Relaxed structures: Im-3m Ta(110) on I41/a ZrGeO4(001)

6 cells of Ta(110) on 2 of ZrGeO4(001), with [1-10] along [100]; the film is strained by +4.5% and −1.5% in the plane and −1.1% along its normal. The learned potential PET-MAD placed the film on the substrate, for up to three pairs of terminations. DFT then relaxed up to 6 Å on each side of the interface, with the rest of the substrate held and the rest of the film rigid, and the same atoms of each slab alone.

The interface (Ge14O56Ta30Zr14), relaxed in r2SCAN+rVV10:
114
Lattice="4.8685 0 0 0 9.7371 0 0 0 43.2" pbc="T T F"
O 1.043 1.234 7.355
O 3.822 3.633 7.355
O 1.043 6.102 7.355
O 3.822 8.502 7.355
Ge 0 4.867 8.089
Ge 0 9.735 8.089
Zr 2.433 2.433 8.316
Zr 2.433 7.302 8.316
O 3.622 0.885 9.027
O 1.246 3.982 9.026
O 3.622 5.753 9.027
O 1.246 8.851 9.026
O 1.318 1.591 10.056
O 3.55 3.276 10.056
O 1.318 6.46 10.056
O 3.55 8.145 10.056
Ge 0 2.434 10.881
Zr 2.434 4.867 10.871
Ge 0 7.303 10.881
Zr 2.434 9.736 10.871
O 4.026 1.128 11.732
O 0.843 3.741 11.731
O 4.026 5.996 11.732
O 0.843 8.61 11.731
O 1.594 1.137 12.654
O 3.275 3.732 12.654
O 1.594 6.006 12.654
O 3.275 8.6 12.654
Zr 0 0 13.522
Ge 2.434 2.434 13.522
Zr 0 4.869 13.522
Ge 2.434 7.303 13.522
O 3.732 1.594 14.39
O 1.137 3.275 14.39
O 3.732 6.463 14.39
O 1.137 8.143 14.39
O 1.137 0.84 15.292
O 3.732 4.028 15.292
O 1.137 5.709 15.292
O 3.732 8.897 15.292
Ge 2.434 0 16.16
Zr 0 2.434 16.16
Ge 2.434 4.869 16.16
Zr 0 7.303 16.16
O 3.275 1.297 17.028
O 1.594 3.571 17.028
O 3.275 6.166 17.028
O 1.594 8.44 17.028
O 0.84 1.297 17.93
O 4.028 3.571 17.93
O 0.84 6.166 17.93
O 4.028 8.44 17.93
Ge 0 0 18.798
Zr 2.434 2.434 18.798
Ge 0 4.869 18.798
Zr 2.434 7.303 18.798
O 3.571 0.84 19.666
O 1.297 4.028 19.666
O 3.571 5.709 19.666
O 1.297 8.897 19.666
O 1.325 1.622 20.567
O 3.568 3.28 20.569
O 1.283 6.423 20.551
O 3.605 8.166 20.559
Zr 2.476 0.045 21.43
Ge 0.025 2.476 21.404
Ge 4.863 7.268 21.405
Zr 2.399 4.815 21.48
O 4.126 1.117 22.203
O 0.772 3.762 22.327
O 3.909 6.075 22.315
O 0.982 8.438 22.343
O 1.487 5.992 23.165
O 3.345 8.655 23.158
O 1.719 1.151 23.268
O 3.2 3.682 23.325
Ge 2.25 7.442 23.82
Zr 0.058 0.115 23.943
Zr 4.72 4.883 24
Ge 2.869 2.083 24.444
O 3.322 6.672 25.016
O 1.205 8.401 24.969
O 0.463 3.352 25.394
O 0.631 5.942 25.694
Ta 4.414 1.411 26.578
Ta 4.629 7.696 26.613
Ta 2.027 9.492 26.659
Ta 2.024 2.97 26.782
Ta 2.308 6.033 26.83
Ta 4.558 4.5 26.967
Ta 2.095 7.834 28.938
Ta 4.514 9.42 28.931
Ta 2.061 1.253 29.019
Ta 4.5 2.856 29.103
Ta 2.088 4.535 29.117
Ta 4.517 6.233 29.088
Ta 4.477 1.3 31.294
Ta 2.043 2.923 31.294
Ta 4.477 4.545 31.294
Ta 2.043 6.168 31.294
Ta 4.477 7.791 31.294
Ta 2.043 9.414 31.294
Ta 2.044 1.299 33.631
Ta 4.478 2.921 33.631
Ta 2.044 4.544 33.631
Ta 4.478 6.167 33.631
Ta 2.044 7.79 33.631
Ta 4.478 9.413 33.631
Ta 4.484 1.296 35.815
Ta 2.05 2.919 35.815
Ta 4.484 4.542 35.815
Ta 2.05 6.165 35.815
Ta 4.484 7.788 35.815
Ta 2.05 9.41 35.815

The strained slab of Im-3m Ta(110) alone (Ta30), relaxed in r2SCAN+rVV10:
30
Lattice="4.8685 0 0 0 9.7371 0 0 0 22.4" pbc="T T F"
Ta 4.548 1.319 6.727
Ta 2.113 2.942 6.727
Ta 4.548 4.564 6.727
Ta 2.114 6.188 6.727
Ta 4.548 7.81 6.727
Ta 2.114 9.433 6.727
Ta 2.114 1.319 8.927
Ta 4.548 2.942 8.927
Ta 2.114 4.565 8.927
Ta 4.548 6.188 8.927
Ta 2.114 7.81 8.927
Ta 4.548 9.433 8.927
Ta 4.549 1.319 11.201
Ta 2.115 2.942 11.201
Ta 4.549 4.565 11.201
Ta 2.115 6.187 11.201
Ta 4.549 7.81 11.201
Ta 2.115 9.433 11.201
Ta 2.116 1.318 13.539
Ta 4.55 2.941 13.539
Ta 2.116 4.563 13.539
Ta 4.55 6.186 13.539
Ta 2.116 7.809 13.539
Ta 4.55 9.432 13.539
Ta 4.556 1.315 15.723
Ta 2.122 2.938 15.723
Ta 4.556 4.561 15.723
Ta 2.122 6.184 15.723
Ta 4.556 7.807 15.723
Ta 2.122 9.43 15.723
